Relaxed surfaces of AgAu6Sc7O14 (R-3)

Miller indices refer to the conventional cell with roughly a = 8.5 Å, c = 18.3 Å. A slab's termination, or an adsorbate's site, needn't be the most stable one. Unless it was free, the lattice is the bulk crystal's, which may come from another functional.

A (12-32) slab (4 Ag, 24 Au, 56 O and 28 Sc atoms), relaxed in r2SCAN:
112
Lattice="11.6046 0 0 -4.3417 12.4459 0 0 0 24.1743" pbc="T T F"
O 5.195 6.786 7.54
O 8.776 1.364 7.579
O -0.147 3.168 7.59
O 2.541 4.952 7.589
O 7.928 8.479 7.602
O -0.963 10.28 7.622
O 1.703 12.054 7.606
Au 0.91 1.534 8.13
Au 3.635 3.343 8.129
Au 8.995 6.85 8.14
Au 5.504 12.192 8.14
Sc 6.865 1.348 8.21
Sc 9.539 3.115 8.216
Sc 0.625 4.915 8.199
Ag 6.296 5.12 8.211
Sc 3.321 6.722 8.17
Sc 5.991 8.481 8.182
Au 0.105 8.657 8.175
Sc -2.886 10.228 8.203
Au 2.764 10.436 8.183
Sc -0.223 12.071 8.184
O 4.735 1.696 8.591
O 7.443 3.384 8.64
O -1.51 5.2 8.605
O 1.185 6.989 8.624
O 6.595 10.541 8.616
O -2.359 12.312 8.587
O 3.864 8.791 8.655
O 6.9 1.216 10.236
O 9.64 3.019 10.243
O 0.696 4.791 10.223
O 3.421 6.555 10.197
O 6.097 8.352 10.213
O -2.813 10.139 10.227
O -0.164 11.98 10.181
Sc 4.816 1.469 10.694
Sc 7.55 3.207 10.7
Sc -1.382 5.035 10.716
Sc 1.349 6.783 10.717
Sc 4.019 8.547 10.729
Sc 6.709 10.347 10.709
Sc -2.198 12.149 10.688
Au 10.709 1.383 10.828
Au 1.766 3.162 10.824
Au 4.501 4.931 10.787
Au 7.163 6.709 10.779
Au -1.72 8.514 10.802
Ag 0.959 10.282 10.813
Au 3.639 12.03 10.808
O 2.845 1.542 11.413
O 5.57 3.307 11.385
O 8.229 5.076 11.354
O -0.641 6.885 11.369
O 2.077 8.575 11.409
O 4.731 10.409 11.381
O -4.176 12.189 11.399
O 5.15 0.995 12.775
O 7.848 2.775 12.793
O -1.104 4.609 12.766
O 1.615 6.299 12.805
O 4.349 8.108 12.82
O 7.009 9.878 12.789
O -1.871 11.642 12.761
Au 1.87 11.801 13.346
Au 8.939 1.154 13.366
Ag 0.015 2.902 13.362
Sc 8.559 4.637 13.445
Au 2.694 4.67 13.372
Au 5.416 6.475 13.396
Au 8.077 8.253 13.387
Au -0.792 10.022 13.35
Sc 3.171 1.035 13.486
Sc 5.869 2.837 13.465
Sc -0.375 6.401 13.457
Sc 2.356 8.149 13.459
Sc 5.028 9.977 13.474
Sc -3.842 11.715 13.481
O 3.787 3.045 13.947
O 2.938 10.165 13.931
O 5.679 11.968 13.938
O 1.137 1.204 13.993
O 6.482 4.832 13.962
O 9.157 6.629 13.977
O 0.278 8.393 13.952
O 8.714 4.393 15.519
O 5.135 9.8 15.535
O 3.333 0.872 15.588
O 5.983 2.643 15.559
O -0.212 6.195 15.551
O 2.484 7.984 15.57
O -3.761 11.488 15.583
Au 7.075 0.992 16.034
Sc 1.197 1.113 15.99
Au 9.814 2.748 15.992
Sc 3.859 2.956 15.971
Au 0.869 4.527 15.999
Sc 6.587 4.703 15.993
Au 3.584 6.334 16.034
Sc 9.257 6.463 16.004
Ag 6.282 8.064 15.963
Sc 0.349 8.269 15.975
Au -2.661 9.841 16.045
Sc 3.04 10.069 15.959
Au 0.064 11.65 16.045
Sc 5.713 11.836 15.964
O 10.876 1.13 16.569
O 1.937 2.904 16.553
O 4.651 4.705 16.572
O 7.383 6.398 16.634
O -1.567 8.232 16.585
O 1.121 10.016 16.585
O 3.803 11.82 16.595
